Relaxed point defects in MgTi2O5 (Cmcm)

Each is one defect in a periodic cell, named by the atoms that it adds and removes. Nearby atoms may have rearranged, and its site needn't be the most stable one. Unless it was free, the lattice is the bulk crystal's, which may come from another functional.

O in place of one Mg atom (Mg9O51Ti20, charge -1, atomic moments summing to 0.8 μB), loosely relaxed in r2SCAN:
80
Lattice="0 -9.7248 0 0 0 10.0149 -9.3214 -4.8624 0" pbc="T T T"
O 0 -6.691 0.472
O -5.585 -11.553 0.59
O -7.427 -6.721 0.628
O -3.74 -6.69 0.593
O -1.907 -1.873 0.626
Ti -7.485 -11.041 0.727
Ti -3.738 -11.018 0.663
Ti -5.584 -6.156 0.665
Ti -1.831 -6.183 0.727
Ti -0.007 -1.383 0.694
O -7.5 -9.272 1.14
O -3.734 -9.266 1.136
O -5.598 -4.401 1.134
O -1.822 -4.413 1.139
O -8.706 -14.155 1.384
O -0.705 -9.335 1.457
O -7.354 -11.691 2.51
Mg -7.449 -7.813 2.509
Mg -3.74 -7.813 2.507
O -9.32 -6.987 2.5
O -5.583 -6.969 2.511
O -1.968 -6.829 2.511
Mg -5.583 -2.95 2.507
Mg -1.873 -2.953 2.507
O -3.74 -2.108 2.511
O -9.313 -14.148 3.896
O -3.756 -9.257 3.878
O -7.48 -9.237 3.886
O -5.573 -4.394 3.875
O -1.844 -4.376 3.884
Ti -7.487 -11.015 4.285
Ti -1.828 -6.155 4.284
O -5.581 -11.539 4.423
Ti -3.734 -11.014 4.35
O -7.456 -6.661 4.382
O -3.741 -6.677 4.423
Ti -9.317 -6.152 4.414
Ti -5.581 -6.149 4.351
O -1.864 -1.797 4.377
O -9.32 -11.448 4.514
Ti -0.002 -8.427 5.519
O -7.461 -12.758 5.638
O -1.862 -7.898 5.63
Ti -7.464 -8.425 5.689
Ti -3.732 -8.406 5.673
O -5.6 -7.893 5.654
Ti -1.866 -3.567 5.686
Ti -5.597 -3.541 5.672
O -3.721 -3.032 5.651
O -0.002 -3.029 5.657
O -7.399 -10.15 6.149
O -3.707 -10.164 6.144
O -5.608 -5.3 6.145
O -1.921 -5.291 6.148
O 0 -0.432 6.189
O -5.582 -12.46 7.507
Mg -7.416 -11.589 7.487
Mg -3.714 -11.625 7.505
O -7.479 -7.579 7.536
O -3.74 -7.6 7.511
O -0.002 -7.52 7.51
Mg -5.608 -6.761 7.506
Mg -1.906 -6.728 7.485
O -1.847 -2.721 7.535
Mg -0.005 -1.835 7.582
O -7.428 -10.168 8.877
O -3.714 -10.186 8.88
O -5.608 -5.321 8.882
O -1.899 -5.313 8.878
O -0.018 -0.364 9.016
Ti -0.004 -8.258 9.191
Ti -7.447 -8.438 9.349
Ti -3.736 -8.427 9.344
Ti -5.597 -3.562 9.342
Ti -1.887 -3.581 9.348
O -7.442 -12.763 9.358
O -5.59 -7.925 9.375
O -1.883 -7.904 9.373
O -3.736 -3.066 9.372
O -0.002 -2.988 9.44

O in place of one Mg atom (Mg9O51Ti20, charge -3, atomic moments summing to 0.9 μB), loosely relaxed in r2SCAN:
80
Lattice="0 -9.7248 0 0 0 10.0149 -9.3214 -4.8624 0" pbc="T T T"
O -5.588 -11.635 0.498
O 0 -6.601 0.524
Ti -3.764 -11.067 0.648
O -7.49 -6.659 0.61
O -3.769 -6.732 0.605
O -1.906 -1.839 0.616
Ti -5.61 -6.197 0.654
Ti -1.814 -6.208 0.724
Ti -0.036 -1.276 0.657
Ti -7.466 -11.009 0.857
O -3.777 -9.309 1.134
O -0.07 -9.29 1.104
O -7.791 -9.18 1.073
O -5.545 -4.45 1.131
O -1.854 -4.42 1.125
O -7.577 -12.269 2.503
O -6.473 -10.599 2.501
Mg -3.776 -7.85 2.502
Mg -7.544 -7.818 2.502
O -5.647 -7.042 2.502
O -1.995 -6.874 2.502
Mg -5.6 -2.991 2.501
Mg -1.872 -2.977 2.502
O -3.754 -2.155 2.502
O -0.051 -2.102 2.501
O -3.777 -9.309 3.87
O -0.072 -9.289 3.898
O -7.791 -9.18 3.93
O -5.545 -4.45 3.872
O -1.853 -4.42 3.878
Ti -7.465 -11.009 4.147
Ti -5.611 -6.197 4.35
Ti -1.814 -6.208 4.28
Ti -0.037 -1.273 4.346
Ti -3.764 -11.066 4.356
O -7.49 -6.658 4.392
O -3.77 -6.732 4.398
O -1.905 -1.839 4.387
O -5.588 -11.634 4.506
O 0 -6.601 4.482
O -7.476 -12.841 5.618
Ti -0.01 -8.433 5.61
O -5.632 -7.957 5.623
O -1.898 -7.922 5.617
Ti -7.517 -8.485 5.683
Ti -3.756 -8.438 5.66
Ti -5.631 -3.589 5.679
Ti -1.889 -3.614 5.687
O -3.747 -3.087 5.66
O -0.053 -3.065 5.72
O -7.365 -10.226 6.1
O -3.731 -10.198 6.147
O -5.629 -5.367 6.143
O -1.942 -5.346 6.151
O -0.032 -0.461 6.156
O -5.624 -12.505 7.509
Mg -3.758 -11.658 7.509
Mg -7.49 -11.64 7.51
O -7.487 -7.617 7.509
O -3.762 -7.637 7.509
O -0.021 -7.602 7.508
Mg -5.635 -6.812 7.509
Mg -1.875 -6.8 7.509
O -1.919 -2.748 7.509
Mg -0.042 -1.921 7.509
O -7.366 -10.225 8.92
O -3.731 -10.198 8.872
O -5.63 -5.367 8.875
O -1.941 -5.346 8.868
O -0.035 -0.461 8.861
Ti -7.517 -8.483 9.335
Ti -5.633 -3.59 9.339
Ti -1.89 -3.614 9.331
O -0.054 -3.063 9.3
O -7.477 -12.841 9.399
Ti -3.757 -8.439 9.358
Ti -0.011 -8.435 9.409
O -5.632 -7.958 9.396
O -1.897 -7.922 9.401
O -3.748 -3.086 9.358

O in place of one Ti atom (Mg10O51Ti19, charge -2), loosely relaxed in r2SCAN:
80
Lattice="0 -9.7248 0 0 0 10.0149 -9.3214 -4.8624 0" pbc="T T T"
O -5.569 -11.535 0.618
O -7.472 -6.685 0.626
O -3.75 -6.674 0.624
O -1.844 -1.823 0.623
O -9.32 -11.564 0.664
Ti -7.435 -11.063 0.688
Ti -3.705 -11.017 0.679
Ti -5.608 -6.153 0.678
Ti -1.878 -6.203 0.688
Ti -9.317 -6.125 0.653
O -7.459 -9.298 1.128
O -3.777 -9.274 1.146
O -5.545 -4.411 1.147
O -1.861 -4.439 1.128
O 0.001 -9.324 1.282
O -7.421 -11.882 2.496
Mg -7.413 -7.87 2.48
Mg -3.766 -7.803 2.492
O -5.611 -6.978 2.467
O -1.897 -7.027 2.498
Mg -1.909 -3.011 2.479
Mg -5.556 -2.941 2.492
O 0.001 -2.253 2.488
O -3.711 -2.118 2.46
Mg -9.318 -12.669 2.57
O -7.344 -9.267 3.898
O -3.744 -9.238 3.862
O -5.587 -4.375 3.863
O -1.979 -4.412 3.897
O -9.301 -14.207 3.989
O -9.318 -11.351 4.181
O -5.526 -11.503 4.3
O -7.434 -6.716 4.315
O -3.792 -6.638 4.305
O -1.891 -1.864 4.298
Ti -0.002 -1.54 4.268
Ti -7.48 -11.071 4.378
Ti -3.721 -10.982 4.356
Ti -1.834 -6.217 4.377
Ti -5.597 -6.119 4.357
O -9.296 -13.895 5.434
O -7.3 -12.567 5.626
Ti -7.409 -8.427 5.643
Ti -3.694 -8.372 5.647
O -2.013 -7.719 5.622
Ti -1.914 -3.573 5.639
Ti -5.626 -3.51 5.647
O -0.004 -3.029 5.577
O -5.589 -7.869 5.679
O -3.732 -3.009 5.68
O -0.045 -0.617 5.992
O -3.663 -10.163 6.126
O -5.657 -5.298 6.129
O -7.511 -10.133 6.168
O -1.808 -5.278 6.167
Mg -7.496 -11.653 7.463
Mg -3.705 -11.616 7.509
O -7.476 -7.595 7.517
Mg -5.612 -6.751 7.51
Mg -1.822 -6.796 7.462
O -1.844 -2.739 7.519
O -5.578 -12.45 7.564
O -3.74 -7.589 7.562
Mg 0 -1.898 7.555
O -9.319 -12.332 7.783
O -7.426 -10.216 8.879
O -3.708 -10.177 8.873
O -1.893 -5.358 8.878
O -9.317 -5.311 8.911
O -5.61 -5.314 8.876
Ti -7.464 -8.465 9.329
Ti -3.744 -8.422 9.331
Ti -0.002 -8.352 9.335
Ti -5.582 -3.556 9.332
Ti -1.862 -3.605 9.326
O -5.616 -7.916 9.396
O -3.703 -3.055 9.397
O 0.001 -3.096 9.375
O -7.423 -12.809 9.496
O -1.898 -7.948 9.495

O in place of one Ti atom (Mg10O51Ti19, charge -4), loosely relaxed in r2SCAN:
80
Lattice="0 -9.7248 0 0 0 10.0149 -9.3214 -4.8624 0" pbc="T T T"
O -5.578 -11.59 0.623
O -7.461 -6.717 0.601
O -3.739 -6.727 0.627
O -1.852 -1.852 0.59
O -9.32 -11.406 0.718
Ti -7.473 -11.054 0.661
Ti -3.71 -11.065 0.655
Ti -5.605 -6.201 0.656
Ti -1.843 -6.186 0.662
Ti -9.317 -6.075 0.711
O -0.009 -9.209 1.034
O -7.427 -9.304 1.147
O -3.755 -9.306 1.121
O -5.569 -4.444 1.121
O -1.895 -4.439 1.15
Mg -9.32 -12.664 2.471
O -7.406 -11.897 2.478
Mg -7.505 -7.816 2.499
Mg -3.77 -7.816 2.47
O -5.639 -6.996 2.471
O -1.911 -7.037 2.479
Mg -5.548 -2.955 2.467
Mg -1.818 -2.957 2.504
O -3.679 -2.131 2.466
O -0.002 -2.142 2.488
O -9.314 -14.145 3.737
O -3.754 -9.249 3.838
O -5.574 -4.385 3.838
O -7.377 -9.248 3.87
O -1.949 -4.389 3.875
O -9.32 -11.288 4.139
O -5.53 -11.51 4.28
Ti -7.489 -11.081 4.345
Ti -3.699 -10.993 4.348
O -3.792 -6.641 4.279
Ti -1.827 -6.228 4.346
Ti -5.618 -6.13 4.347
O -7.473 -6.644 4.371
O -1.85 -1.782 4.367
Ti 0 -1.093 4.425
O -7.338 -12.611 5.569
Ti -7.451 -8.423 5.599
Ti -3.689 -8.361 5.617
O -5.595 -7.851 5.627
O -1.98 -7.753 5.563
Ti -1.874 -3.564 5.596
Ti -5.631 -3.504 5.615
O -3.726 -2.989 5.633
O -0.001 -3.109 5.682
O -7.405 -10.148 6.121
O -3.695 -10.148 6.117
O -5.628 -5.289 6.119
O -1.903 -5.286 6.122
O -0.019 -0.607 6.312
O -0.017 -8.984 6.934
Mg -7.469 -11.621 7.434
Mg -1.847 -6.765 7.433
O -5.574 -12.461 7.514
Mg -3.715 -11.63 7.479
O -7.419 -7.662 7.531
O -3.746 -7.6 7.511
Mg -5.604 -6.768 7.481
O -1.9 -2.798 7.538
Mg -9.319 -6.986 7.558
O -9.317 -11.866 7.902
O -7.256 -10.226 8.891
O -3.722 -10.201 8.853
Ti -0.002 -8.547 8.908
O -9.294 -5.592 8.913
O -2.058 -5.367 8.891
O -5.597 -5.338 8.854
Ti -7.432 -8.479 9.337
Ti -3.697 -8.444 9.32
O -9.32 -8.17 9.34
Ti -5.628 -3.581 9.316
Ti -1.893 -3.618 9.333
O -7.464 -12.864 9.377
O -1.858 -8.004 9.368
O -5.574 -7.917 9.4
O -3.746 -3.055 9.404

O in place of one Ti atom (Mg10O51Ti19, charge -1, atomic moments summing to 0.9 μB), loosely relaxed in r2SCAN:
80
Lattice="0 -9.7248 0 0 0 10.0149 -9.3214 -4.8624 0" pbc="T T T"
O -5.559 -11.542 0.617
O -7.477 -6.69 0.642
O -3.76 -6.68 0.623
Ti -9.317 -6.115 0.631
O -1.842 -1.829 0.643
O -9.319 -11.571 0.656
Ti -7.422 -11.073 0.678
Ti -3.7 -11.009 0.675
Ti -1.889 -6.212 0.679
Ti -5.612 -6.148 0.673
O -7.442 -9.305 1.118
O -3.779 -9.271 1.145
O -5.545 -4.41 1.144
O -1.878 -4.444 1.12
O -0.001 -9.339 1.311
Mg -9.318 -12.617 2.525
O -7.415 -11.874 2.498
Mg -7.391 -7.881 2.467
Mg -3.765 -7.803 2.499
O -9.319 -7.159 2.504
O -5.608 -6.967 2.49
O -1.901 -7.016 2.499
Mg -1.929 -3.018 2.469
Mg -5.554 -2.94 2.498
O -3.714 -2.104 2.485
O -7.379 -9.252 3.9
O -3.757 -9.236 3.871
O -5.575 -4.372 3.868
O -1.949 -4.391 3.9
O -9.313 -14.181 4
O -9.319 -11.366 4.178
Ti -9.319 -6.499 4.227
O -5.55 -11.497 4.339
O -7.45 -6.662 4.344
O -3.768 -6.631 4.335
O -1.871 -1.803 4.335
Ti -7.487 -11.061 4.366
Ti -3.744 -10.978 4.352
Ti -1.828 -6.2 4.366
Ti -5.57 -6.113 4.351
O -9.317 -13.874 5.361
O -7.345 -12.62 5.609
O -1.972 -7.758 5.608
O -0.001 -2.999 5.587
Ti -7.391 -8.44 5.658
Ti -3.685 -8.377 5.662
O -5.587 -7.873 5.665
Ti -1.931 -3.582 5.657
Ti -5.636 -3.518 5.661
O -3.73 -3.012 5.665
O -0.018 -0.456 5.991
O -3.648 -10.162 6.131
O -5.665 -5.299 6.133
O -7.489 -10.149 6.168
O -1.826 -5.289 6.17
O -5.589 -12.46 7.549
Mg -7.499 -11.663 7.459
Mg -3.711 -11.619 7.508
O -7.48 -7.598 7.506
Mg -5.608 -6.754 7.509
Mg -1.821 -6.802 7.46
O -1.841 -2.739 7.507
O -3.732 -7.596 7.55
Mg -0.001 -1.939 7.585
O -9.32 -12.367 7.766
O -7.429 -10.223 8.877
O -3.706 -10.181 8.879
O -1.888 -5.36 8.879
O -5.612 -5.318 8.882
O 0 -0.455 8.901
Ti -7.461 -8.475 9.338
Ti -3.747 -8.424 9.336
Ti -0.004 -8.349 9.336
Ti -5.582 -3.558 9.337
Ti -1.866 -3.612 9.339
O -9.32 -7.959 9.375
O -5.617 -7.918 9.384
O -3.703 -3.055 9.384
O -7.426 -12.81 9.496
O -1.896 -7.948 9.496

O in place of one Ti atom (Mg10O51Ti19, charge -3, atomic moments summing to 0.8 μB), loosely relaxed in r2SCAN:
80
Lattice="0 -9.7248 0 0 0 10.0149 -9.3214 -4.8624 0" pbc="T T T"
O -9.317 -11.534 0.648
O -5.562 -11.549 0.63
O -7.459 -6.691 0.596
O -3.745 -6.689 0.623
Ti -9.308 -6.119 0.633
O -1.845 -1.823 0.586
Ti -7.437 -11.062 0.685
Ti -3.702 -11.031 0.673
Ti -5.6 -6.17 0.673
Ti -1.866 -6.196 0.68
O -7.466 -9.3 1.134
O -3.76 -9.283 1.133
O -0.008 -9.27 1.125
O -5.545 -4.421 1.138
O -1.852 -4.436 1.134
O -9.315 -7.046 2.442
Mg -9.319 -12.674 2.52
O -7.414 -11.886 2.481
Mg -7.465 -7.848 2.491
Mg -3.766 -7.807 2.483
O -5.628 -6.99 2.463
O -1.9 -7.023 2.476
Mg -1.846 -2.977 2.492
Mg -5.547 -2.943 2.488
O -3.685 -2.121 2.467
O -9.305 -14.207 3.714
O -7.364 -9.269 3.878
O -3.752 -9.246 3.851
O -5.584 -4.382 3.853
O -1.965 -4.393 3.876
O 0 -6.456 4.153
Ti -9.311 -6.089 4.207
O -5.538 -11.519 4.305
O -7.453 -6.68 4.339
O -3.788 -6.642 4.284
O -1.861 -1.809 4.339
Ti -7.49 -11.085 4.375
Ti -3.706 -10.994 4.363
Ti -1.83 -6.209 4.362
Ti -5.608 -6.129 4.357
O -7.352 -12.633 5.606
Ti -7.458 -8.427 5.603
Ti -3.704 -8.366 5.618
O -5.596 -7.852 5.648
O -2 -7.731 5.587
Ti -1.862 -3.558 5.606
Ti -5.633 -3.504 5.626
O -9.315 -7.985 5.65
O -3.721 -2.989 5.65
O -7.443 -10.154 6.139
O -3.674 -10.151 6.125
O -5.636 -5.291 6.123
O -1.856 -5.284 6.139
O -0.006 -0.706 6.149
O -0.274 -9.167 6.467
Mg -7.466 -11.627 7.45
Mg -1.829 -6.773 7.444
O -5.577 -12.461 7.541
Mg -3.712 -11.623 7.487
O -7.439 -7.636 7.53
O -3.741 -7.596 7.539
Mg -5.606 -6.759 7.488
O -1.876 -2.77 7.533
Mg -9.317 -6.909 7.586
O -9.298 -12.096 7.873
O -7.332 -10.214 8.887
O -3.719 -10.188 8.863
O -9.265 -5.359 8.864
O -1.966 -5.354 8.882
O -5.598 -5.325 8.864
Ti -7.436 -8.467 9.332
Ti -3.727 -8.431 9.318
Ti 0 -8.387 9.264
Ti -5.592 -3.57 9.328
Ti -1.882 -3.605 9.33
O -9.317 -8.007 9.367
O -1.889 -7.961 9.448
O -5.591 -7.915 9.404
O -3.721 -3.055 9.407
O -7.418 -12.822 9.472

O in place of one Ti atom (Mg10O51Ti19, charge +1, atomic moments summing to 0.9 μB), loosely relaxed in r2SCAN:
80
Lattice="0 -9.7248 0 0 0 10.0149 -9.3214 -4.8624 0" pbc="T T T"
O -5.565 -11.557 0.624
Ti -7.426 -11.066 0.645
O -3.756 -6.694 0.631
O 0 -6.703 0.645
Ti -1.888 -6.204 0.643
Ti -9.317 -6.11 0.623
Ti -3.716 -11.014 0.659
O -7.462 -6.689 0.663
Ti -5.597 -6.146 0.653
O -1.856 -1.829 0.663
O -7.432 -9.302 1.113
O -3.773 -9.277 1.145
O -5.552 -4.412 1.147
O -1.89 -4.441 1.116
O -9.32 -14.19 1.28
Mg -7.388 -7.851 2.44
Mg -1.932 -2.989 2.441
Mg -9.319 -12.607 2.488
O -7.411 -11.849 2.491
Mg -3.737 -7.838 2.513
O -9.319 -7.142 2.517
O -5.573 -6.968 2.535
O -1.905 -6.991 2.491
Mg -5.582 -2.976 2.514
O -3.747 -2.108 2.533
O -3.797 -9.269 3.899
O -7.413 -9.197 3.876
O -5.539 -4.407 3.899
O -1.915 -4.335 3.879
O -9.314 -14.155 3.968
O -9.319 -11.35 4.164
Ti 0 -1.624 4.222
Ti -7.506 -10.966 4.269
Ti -3.762 -11.021 4.327
Ti -5.556 -6.162 4.324
Ti -1.807 -6.108 4.265
O -5.61 -11.53 4.432
O -3.705 -6.668 4.429
O -7.446 -6.632 4.386
O -1.873 -1.764 4.377
O -9.303 -13.813 5.319
O -7.36 -12.619 5.575
O -1.965 -7.753 5.573
O -0.003 -2.972 5.613
Ti -3.79 -8.471 5.717
Ti -7.427 -8.436 5.704
O -5.598 -7.915 5.656
Ti -5.535 -3.607 5.718
Ti -1.897 -3.578 5.706
O -3.724 -3.048 5.656
O -9.296 -5.227 5.99
O -7.498 -10.162 6.13
O -1.814 -5.302 6.13
O -3.678 -10.202 6.171
O -5.63 -5.339 6.169
O -5.6 -12.489 7.518
Mg -7.504 -11.646 7.469
Mg -3.723 -11.641 7.545
O -7.477 -7.604 7.501
O -3.725 -7.629 7.516
Mg -5.599 -6.778 7.543
Mg -1.821 -6.787 7.471
O -1.847 -2.742 7.504
Mg -0.002 -1.955 7.606
O -0.001 -7.517 7.729
O -7.429 -10.213 8.867
O -3.711 -10.187 8.896
O -1.893 -5.35 8.868
O -5.606 -5.325 8.894
O -0.002 -0.459 8.9
Ti -0.005 -8.351 9.314
Ti -7.463 -8.471 9.359
Ti -3.743 -8.429 9.36
O -5.612 -7.912 9.369
Ti -5.586 -3.566 9.361
Ti -1.868 -3.608 9.359
O -3.711 -3.051 9.372
O -0.001 -3.091 9.378
O -7.424 -12.798 9.467
O -1.899 -7.934 9.462

Mg in place of one O atom (Mg11O49Ti20, charge +2), loosely relaxed in r2SCAN:
80
Lattice="0 -9.7248 0 0 0 10.0149 -9.3214 -4.8624 0" pbc="T T T"
O -5.591 -11.549 0.627
O -7.478 -6.694 0.639
O -3.732 -6.687 0.634
O -1.84 -1.836 0.637
Ti -7.448 -11.073 0.674
Ti -3.721 -11.036 0.702
Ti -5.609 -6.164 0.702
Ti -1.878 -6.207 0.663
Ti -0.002 -1.212 0.7
O -7.464 -9.287 1.132
O -1.812 -4.425 1.133
O -3.692 -9.278 1.163
O -0.026 -9.21 1.162
O -5.629 -4.416 1.168
O -7.53 -11.819 2.476
Mg -7.464 -7.848 2.523
Mg -3.71 -7.826 2.528
O -5.594 -6.992 2.526
O -1.796 -6.954 2.481
Mg -5.613 -2.964 2.531
Mg -1.855 -2.987 2.521
O -3.729 -2.133 2.525
Mg -0.003 -7.869 2.578
O -9.32 -6.967 2.55
O -9.316 -14.152 3.922
O -7.411 -9.287 3.91
O -3.698 -9.283 3.891
O -5.624 -4.421 3.896
O -1.917 -4.424 3.911
Ti -3.744 -11.033 4.34
Ti -5.57 -6.177 4.34
O -9.319 -11.591 4.383
O -5.628 -11.542 4.384
Ti -7.476 -11.025 4.368
O -7.454 -6.706 4.43
O -3.694 -6.681 4.387
Ti -9.32 -6.183 4.36
Ti -1.84 -6.169 4.357
O -1.869 -1.843 4.426
O -5.578 -7.939 5.629
O -3.744 -3.075 5.636
O -7.45 -12.772 5.693
Ti -3.732 -8.474 5.698
Ti -7.435 -8.377 5.671
Ti -0.003 -8.432 5.687
O -1.87 -7.907 5.683
Ti -5.595 -3.613 5.692
Ti -1.894 -3.522 5.668
O -0.002 -3.051 5.696
O -7.715 -10.168 6.213
O -3.753 -10.219 6.158
O -5.566 -5.355 6.158
O -1.605 -5.305 6.213
O -0.005 -0.435 6.184
O -5.551 -12.515 7.548
Mg -7.343 -11.716 7.523
Mg -3.718 -11.653 7.542
O -7.455 -7.661 7.508
O -3.768 -7.653 7.535
O -0.001 -7.428 7.532
Mg -1.98 -6.853 7.519
Mg -5.601 -6.794 7.542
Mg -9.32 -6.723 7.541
O -1.866 -2.799 7.516
Mg 0.001 -5.072 7.555
O -7.733 -10.189 8.855
O -3.724 -10.207 8.92
O -9.311 -5.32 8.929
O -5.596 -5.342 8.917
O -1.588 -5.325 8.853
Ti -0.002 -8.383 9.31
O -9.318 -7.953 9.293
O -7.469 -12.743 9.412
Ti -3.739 -8.453 9.396
Ti -7.457 -8.412 9.439
O -5.607 -7.947 9.412
O -1.857 -7.867 9.407
Ti -5.585 -3.588 9.383
Ti -1.861 -3.543 9.433
O -3.712 -3.091 9.429

Mg in place of one O atom (Mg11O49Ti20, charge +3, atomic moments summing to 0.7 μB), loosely relaxed in r2SCAN:
80
Lattice="0 -9.7248 0 0 0 10.0149 -9.3214 -4.8624 0" pbc="T T T"
O -5.578 -11.516 0.619
O -7.477 -6.678 0.642
O -3.744 -6.652 0.625
O -1.844 -1.818 0.639
Ti -7.373 -11.05 0.684
Ti -3.694 -11.009 0.718
Ti -1.951 -6.186 0.682
Ti -5.63 -6.141 0.716
Ti 0 -1.24 0.725
O -7.416 -9.274 1.132
O -0.008 -9.189 1.116
O -1.892 -4.413 1.134
O -3.68 -9.257 1.158
O -5.642 -4.394 1.162
O -7.552 -11.815 2.439
O -1.768 -6.953 2.438
Mg -7.452 -7.847 2.53
Mg -3.711 -7.829 2.536
O -5.587 -6.982 2.521
Mg -5.611 -2.967 2.539
Mg -1.868 -2.987 2.529
O -3.734 -2.121 2.52
O 0 -2.099 2.528
Mg -9.32 -12.767 2.6
O -7.415 -9.293 3.913
O -3.702 -9.288 3.895
O 0 -9.308 3.926
O -5.621 -4.426 3.897
O -1.911 -4.431 3.914
Ti -3.75 -11.038 4.345
Ti -5.564 -6.18 4.344
O -9.319 -11.606 4.378
O -5.638 -11.55 4.372
Ti -7.482 -11.028 4.385
O -7.452 -6.719 4.422
O -3.681 -6.689 4.371
Ti -9.319 -6.195 4.378
Ti -1.833 -6.17 4.382
O -1.869 -1.858 4.419
O -5.575 -7.937 5.637
O -3.746 -3.075 5.641
O -7.452 -12.781 5.693
Ti -3.725 -8.481 5.69
Ti -7.427 -8.382 5.661
Ti -0.002 -8.442 5.69
O -1.869 -7.916 5.689
Ti -5.6 -3.62 5.687
Ti -1.9 -3.523 5.659
O -0.001 -3.062 5.695
O -7.706 -10.18 6.209
O -3.751 -10.224 6.155
O -5.563 -5.361 6.155
O -1.612 -5.318 6.208
O -0.001 -0.45 6.18
Mg -7.345 -11.717 7.534
Mg -3.719 -11.657 7.543
Mg -9.32 -9.966 7.518
O -7.464 -7.677 7.52
O -3.761 -7.656 7.546
O 0 -7.438 7.53
Mg -1.977 -6.854 7.533
Mg -5.602 -6.795 7.543
O -1.858 -2.817 7.524
Mg 0 -1.881 7.529
O -5.56 -12.518 7.552
O -7.769 -10.177 8.867
O -3.716 -10.201 8.913
O -9.32 -5.323 8.891
O -5.606 -5.337 8.913
O -1.551 -5.314 8.867
Ti -0.002 -8.449 9.285
O -7.49 -12.718 9.438
Ti -3.747 -8.457 9.37
Ti -7.46 -8.398 9.427
O -9.32 -7.891 9.366
O -5.604 -7.942 9.42
O -1.835 -7.85 9.436
Ti -5.577 -3.591 9.365
Ti -1.863 -3.533 9.423
O -3.718 -3.084 9.43

Mg in place of one Ti atom (Mg11O50Ti19, charge -1, atomic moments summing to 0.9 μB), loosely relaxed in r2SCAN:
80
Lattice="0 -9.7248 0 0 0 10.0149 -9.3214 -4.8624 0" pbc="T T T"
O -9.319 -11.545 0.63
O -5.582 -11.534 0.628
O -7.456 -6.677 0.612
O -3.735 -6.671 0.631
O -1.863 -1.814 0.61
Ti -7.443 -11.026 0.671
Ti -3.717 -11.02 0.679
Ti -9.318 -6.159 0.687
Ti -5.595 -6.157 0.679
Ti -1.868 -6.164 0.672
O -7.466 -9.272 1.132
O -3.745 -9.271 1.14
O -5.577 -4.407 1.14
O -1.854 -4.41 1.132
O -0.001 -9.284 1.196
Mg -9.319 -12.64 2.506
O -7.438 -11.847 2.5
Mg -7.455 -7.838 2.506
Mg -3.743 -7.817 2.501
O -5.604 -6.985 2.487
O -1.879 -6.985 2.5
Mg -5.575 -2.955 2.501
Mg -1.865 -2.977 2.506
O 0 -2.156 2.464
O -3.715 -2.122 2.487
O 0 -9.365 3.754
O -7.436 -9.287 3.88
O -3.731 -9.269 3.87
O -5.594 -4.407 3.87
O -1.89 -4.424 3.881
O -5.565 -11.536 4.347
Ti -3.716 -11.022 4.349
O -3.753 -6.673 4.344
O 0.001 -6.66 4.335
Ti -5.598 -6.16 4.35
Ti -7.452 -11.053 4.352
O -7.446 -6.732 4.351
Ti -9.319 -6.256 4.397
Ti -1.863 -6.192 4.353
O -1.872 -1.869 4.351
O -7.396 -12.705 5.637
O -1.926 -7.842 5.639
O 0 -3.102 5.639
Ti -7.436 -8.445 5.666
Ti -3.695 -8.415 5.664
Mg 0 -8.288 5.724
O -5.587 -7.899 5.65
Ti -5.627 -3.552 5.663
Ti -1.887 -3.585 5.665
O -3.733 -3.037 5.651
O -9.32 -5.35 5.993
O -3.685 -10.182 6.134
O -5.63 -5.32 6.134
O -7.43 -10.178 6.153
O -1.885 -5.317 6.155
O -5.576 -12.468 7.538
Mg -7.445 -11.633 7.509
Mg -3.72 -11.629 7.506
O -7.465 -7.598 7.512
O -3.744 -7.606 7.538
Mg -5.6 -6.766 7.506
Mg -1.875 -6.772 7.51
O -1.856 -2.736 7.513
Mg 0 -1.876 7.492
O 0.001 -7.523 7.631
O -7.439 -10.181 8.882
O -3.728 -10.182 8.877
O -9.32 -5.29 8.868
O -5.591 -5.32 8.877
O -1.88 -5.32 8.882
Ti -7.464 -8.424 9.337
Ti -3.739 -8.43 9.337
Ti -0.003 -8.385 9.306
Ti -5.589 -3.567 9.337
Ti -1.864 -3.562 9.336
O -7.437 -12.776 9.426
O -5.604 -7.914 9.396
O -1.885 -7.914 9.426
O -3.718 -3.052 9.397
O 0 -3.031 9.384
